Relaxed structures: Fm-3m Au(110) on P3221 SiO2(01-11)

6 cells of Au(110) on 2 of SiO2(01-11), with [1-1-2] along [2-1-10]; the film is strained by −3.2% and −4.0% in the plane and +6.0% along its normal. The learned potential PET-MAD placed the film on the substrate, for up to three pairs of terminations. DFT then relaxed up to 6 Å on each side of the interface, with the rest of the substrate held and the rest of the film rigid, and the same atoms of each slab alone.

The interface (Au48O72Si36), relaxed in r2SCAN+rVV10:
156
Lattice="4.874 0 0 0 13.6808 0 0 0 44.8" pbc="T T F"
O 3.545 5.478 6.718
O 1.108 12.318 6.718
O 1.809 3.472 7.517
O 4.245 10.313 7.517
Si 2.731 4.816 7.832
Si 0.294 11.656 7.832
O 4.761 1.616 7.982
O 2.324 8.456 7.982
Si 1.31 2.265 8.402
Si 3.747 9.106 8.402
O 2.303 0.99 8.531
O 4.74 7.83 8.531
O 1.646 5.864 8.621
O 4.083 12.705 8.621
Si 3.807 0.562 8.687
Si 1.37 7.403 8.687
O 3.58 4.306 9.19
O 1.143 11.146 9.19
O 1.1 2.708 9.963
O 3.537 9.549 9.963
O 4.152 0.84 10.633
O 1.715 7.68 10.633
Si 3.594 4.703 10.721
Si 1.157 11.543 10.721
O 4.586 5.973 11.005
O 2.149 12.813 11.005
Si 0.173 2.236 11.155
Si 2.61 9.077 11.155
O 2.179 5.136 11.356
O 4.616 11.976 11.356
O 4.017 3.386 11.584
Si 1.16 6.329 11.575
O 1.58 10.226 11.584
Si 3.597 13.17 11.575
O 1.107 1.922 12.411
O 3.544 8.762 12.411
O 1.107 6.646 13.151
O 3.544 13.487 13.151
Si 1.132 2.183 14.006
Si 3.569 9.024 14.006
O 4.112 5.115 14.154
O 1.675 11.955 14.154
O 2.092 3.444 14.326
O 4.529 10.285 14.326
Si 0.173 6.402 14.441
Si 2.61 13.242 14.441
O 4.529 2.519 14.557
O 2.092 9.36 14.557
O 1.675 0.849 14.729
O 4.112 7.689 14.729
Si 3.569 3.78 14.877
Si 1.132 10.621 14.877
O 1.107 6.158 15.732
O 3.544 12.998 15.732
O 3.544 4.042 16.473
O 1.107 10.882 16.473
Si 1.132 6.419 17.328
Si 3.569 13.259 17.328
O 1.675 2.51 17.476
O 4.112 9.351 17.476
O 4.529 0.84 17.648
O 2.092 7.68 17.648
Si 2.61 3.797 17.763
Si 0.173 10.638 17.763
O 4.529 6.755 17.878
O 2.092 13.595 17.878
O 1.675 5.085 18.05
O 4.112 11.925 18.05
Si 1.132 1.176 18.199
Si 3.569 8.016 18.199
O 3.544 3.553 19.054
O 1.107 10.393 19.054
O 1.107 1.437 19.794
O 3.544 8.277 19.794
Si 3.569 3.836 20.654
Si 1.173 10.67 20.652
O 1.659 6.771 20.764
O 2.146 11.933 20.929
O 4.53 5.097 20.953
O 4.186 13.588 21.01
Si 0.221 1.239 21.142
Si 2.62 8.028 21.086
O 2.085 4.175 21.177
O 4.575 10.991 21.212
O 4.11 2.498 21.363
O 1.734 9.349 21.387
Si 1.129 5.441 21.518
Si 3.591 12.212 21.608
O 3.604 7.738 22.325
O 1.217 1.152 22.405
O 1.143 5.733 23.095
O 3.456 12.264 23.206
Si 3.62 8.027 23.914
Si 1.221 1.276 24.022
O 4.186 4.193 24.086
O 4.552 9.321 24.225
O 2.111 8.342 24.376
O 2.197 2.479 24.49
Si 0.296 5.459 24.459
O 4.613 1.619 24.583
Si 2.632 12.238 24.6
O 1.653 13.536 24.621
O 4.189 6.748 24.702
O 1.668 10.927 24.682
Si 3.686 2.917 24.951
Si 1.105 9.454 24.997
O 1.201 5.154 25.721
O 3.626 12.316 25.856
Au 3.875 3.728 27.179
Au 2.348 6.199 27.17
Au 0.793 8.572 27.183
Au 3.976 10.698 27.349
Au 0.657 1.587 27.484
Au 2.266 13.053 27.523
Au 4.733 6.15 28.643
Au 3.182 8.399 28.696
Au 1.498 3.927 28.788
Au 3.103 1.624 28.92
Au 1.546 10.699 28.864
Au 4.786 12.993 28.956
Au 3.97 3.938 30.323
Au 2.321 6.176 30.272
Au 0.712 8.392 30.326
Au 3.959 10.648 30.367
Au 2.365 12.979 30.448
Au 0.695 1.642 30.453
Au 3.152 1.62 31.935
Au 1.549 3.92 31.912
Au 4.777 6.159 31.915
Au 3.144 8.405 31.917
Au 1.522 10.681 31.929
Au 4.782 12.979 31.952
Au 0.719 1.592 33.48
Au 3.968 3.872 33.48
Au 2.344 6.152 33.48
Au 0.719 8.432 33.48
Au 3.968 10.713 33.48
Au 2.344 12.993 33.48
Au 3.156 1.593 35.015
Au 1.532 3.873 35.015
Au 4.781 6.153 35.015
Au 3.156 8.433 35.015
Au 1.532 10.713 35.015
Au 4.781 12.993 35.015
Au 0.72 1.597 36.632
Au 3.969 3.877 36.632
Au 2.344 6.157 36.632
Au 0.72 8.437 36.632
Au 3.969 10.717 36.632
Au 2.344 12.997 36.632
Au 3.158 1.597 38.06
Au 1.533 3.878 38.06
Au 4.782 6.158 38.06
Au 3.158 8.438 38.06
Au 1.533 10.718 38.06
Au 4.782 12.998 38.06

The strained slab of Fm-3m Au(110) alone (Au48), relaxed in r2SCAN+rVV10:
48
Lattice="4.874 0 0 0 13.6808 0 0 0 24" pbc="T T F"
Au 0.73 1.588 6.667
Au 3.979 3.868 6.667
Au 2.354 6.148 6.667
Au 0.73 8.428 6.667
Au 3.979 10.709 6.667
Au 2.354 12.989 6.667
Au 3.167 1.588 8.076
Au 1.542 3.868 8.076
Au 4.791 6.148 8.076
Au 3.167 8.428 8.076
Au 1.542 10.709 8.076
Au 4.791 12.989 8.076
Au 0.729 1.588 9.691
Au 3.979 3.868 9.691
Au 2.354 6.148 9.691
Au 0.729 8.428 9.691
Au 3.979 10.708 9.691
Au 2.354 12.989 9.691
Au 3.166 1.587 11.212
Au 1.542 3.868 11.212
Au 4.791 6.148 11.212
Au 3.166 8.428 11.212
Au 1.542 10.708 11.212
Au 4.791 12.988 11.212
Au 0.73 1.587 12.784
Au 3.979 3.867 12.784
Au 2.354 6.147 12.784
Au 0.73 8.428 12.784
Au 3.979 10.708 12.784
Au 2.354 12.988 12.784
Au 3.167 1.588 14.319
Au 1.542 3.868 14.319
Au 4.792 6.148 14.319
Au 3.167 8.428 14.319
Au 1.542 10.708 14.319
Au 4.792 12.988 14.319
Au 0.73 1.592 15.937
Au 3.98 3.872 15.937
Au 2.355 6.152 15.937
Au 0.73 8.432 15.937
Au 3.98 10.712 15.937
Au 2.355 12.992 15.937
Au 3.168 1.593 17.365
Au 1.544 3.873 17.365
Au 4.793 6.153 17.365
Au 3.168 8.433 17.365
Au 1.544 10.713 17.365
Au 4.793 12.993 17.365
